Relaxed surfaces of Mg3MoN4 (Pmn21)

Miller indices refer to the conventional cell with roughly a = 6.8 Å, b = 5.8 Å, c = 5.4 Å. A slab's termination, or an adsorbate's site, needn't be the most stable one. Unless it was free, the lattice is the bulk crystal's, which may come from another functional.

A (010) slab (12 Mg, 4 Mo and 16 N atoms), relaxed in r2SCAN+rVV10:
32
Lattice="5.2066 0 0 0 6.7184 0 0 0 24.2345" pbc="T T F"
N 4.633 1.814 7.381
N 4.633 4.904 7.381
Mg 2.644 1.692 7.503
Mg 2.644 5.027 7.503
Mg 5.161 0 8.219
N 1.871 3.359 8.217
Mo 5.198 3.359 8.196
N 2.038 0 8.408
N 4.654 3.359 10.011
Mo 2.599 0 10.216
N 4.431 0 10.213
Mg 2.562 3.359 10.179
N 2.045 1.543 11.096
Mg 5.15 1.706 11.116
Mg 5.15 5.013 11.116
N 2.045 5.176 11.096
Mg 2.547 1.654 13.119
N 4.649 1.816 13.139
N 4.649 4.902 13.139
Mg 2.547 5.065 13.119
N 1.828 3.359 14.022
Mo 5.202 3.359 14.018
Mg 5.166 0 14.055
N 2.051 0 14.223
N 4.642 3.359 15.827
Mo 2.595 0 16.039
N 4.474 0 16.018
Mg 2.558 3.359 16.015
Mg 0.041 1.668 16.732
Mg 0.041 5.051 16.732
N 2.03 1.545 16.853
N 2.03 5.173 16.853

A (110) slab (18 Mg, 6 Mo and 24 N atoms), relaxed in r2SCAN+rVV10:
48
Lattice="5.2066 0 0 0 8.8811 0 0 0 26.9857" pbc="T T F"
N 2.021 8.358 7.388
Mg 0.032 8.154 7.478
N 4.632 6.256 7.795
Mg 2.633 6.489 7.79
N 2.014 2.367 8.465
Mg 0.016 2.506 8.539
Mo 2.591 0.653 8.699
N 4.475 0.665 8.698
N 1.851 5.666 9.437
Mo 5.205 5.67 9.445
N 4.636 3.924 9.832
Mg 2.559 3.783 9.853
N 2.065 0.029 10.406
Mg 5.163 8.851 10.548
N 4.662 6.845 10.789
Mg 2.552 6.951 10.922
Mg 5.157 3.188 11.725
N 2.054 3.284 11.815
Mg 2.552 1.271 11.992
N 4.651 1.201 12.14
Mg 5.162 6.338 12.739
N 2.048 6.196 12.807
Mo 2.604 4.447 13.16
N 4.445 4.462 13.18
Mo 0 0.609 13.826
N 1.842 0.594 13.806
Mg 2.558 7.6 14.247
N 4.651 7.742 14.179
N 2.048 3.855 14.845
Mg 5.155 3.785 14.993
N 4.657 1.772 15.17
Mg 2.553 1.868 15.26
Mg 5.155 6.987 16.064
N 2.059 7.092 16.197
Mg 2.56 5.086 16.437
N 4.668 5.027 16.579
Mg 5.163 1.273 17.133
N 2.033 1.133 17.153
Mo 2.601 8.268 17.541
N 4.454 8.272 17.549
N 1.872 4.391 18.287
Mo 5.195 4.404 18.287
Mg 2.62 2.55 18.447
N 4.617 2.689 18.52
Mg 0.029 7.449 19.196
N 2.028 7.681 19.191
Mg 2.635 5.784 19.507
N 4.624 5.58 19.598

A (120) slab (24 Mg, 8 Mo and 32 N atoms), relaxed in r2SCAN+rVV10:
64
Lattice="5.2066 0 0 0 14.6385 0 0 0 26.1209" pbc="T T F"
N 4.615 3.753 7.399
Mg 2.629 3.991 7.463
Mg 0.023 5.646 7.684
N 2.011 5.889 7.659
N 4.635 0.927 8.665
Mg 2.643 0.881 8.823
N 1.866 2.696 8.776
Mo 5.196 2.669 8.778
Mo 2.585 6.612 9.258
N 4.469 6.623 9.261
N 2.008 8.32 9.535
Mg 0.01 8.433 9.634
N 4.645 12.245 10.108
Mg 2.643 12.394 10.165
Mg 5.166 14.251 10.162
N 2.047 14.31 10.321
N 4.663 3.407 10.437
Mg 2.555 3.49 10.588
N 2.059 5.504 10.706
Mg 5.157 5.384 10.801
Mg 2.558 9.238 11.288
N 4.631 9.392 11.294
N 1.853 11.153 11.486
Mo 5.203 11.174 11.482
Mo 2.602 0.393 11.987
N 4.436 0.392 11.989
Mg 5.148 2.328 12.126
N 2.051 2.161 12.168
Mg 2.541 6.191 12.593
N 4.653 6.069 12.718
Mg 5.159 8.116 12.849
N 2.049 8.162 12.994
N 4.653 11.864 13.127
Mg 2.555 11.91 13.271
N 2.05 13.958 13.403
Mg 5.144 13.835 13.528
Mg 2.544 3.06 13.995
N 4.654 3.227 13.953
N 1.832 4.996 14.132
Mo 5.206 4.995 14.134
Mo 2.6 8.852 14.639
N 4.456 8.874 14.635
N 2.027 10.635 14.827
Mg 5.162 10.789 14.833
Mg 2.554 0.004 15.32
N 4.662 14.523 15.415
Mg 5.158 1.898 15.533
N 2.06 1.981 15.684
N 4.65 5.717 15.8
Mg 2.563 5.776 15.959
Mg 0.04 7.633 15.956
N 2.042 7.781 16.013
Mg 2.614 11.594 16.487
N 4.611 11.707 16.586
N 1.865 13.404 16.859
Mo 5.188 13.414 16.863
Mo 2.592 2.719 17.343
N 4.469 2.693 17.344
Mg 0.04 4.508 17.298
N 2.032 4.461 17.456
Mg 2.626 14.381 18.437
N 4.614 14.138 18.461
Mg 0.026 1.397 18.657
N 2.011 1.635 18.721
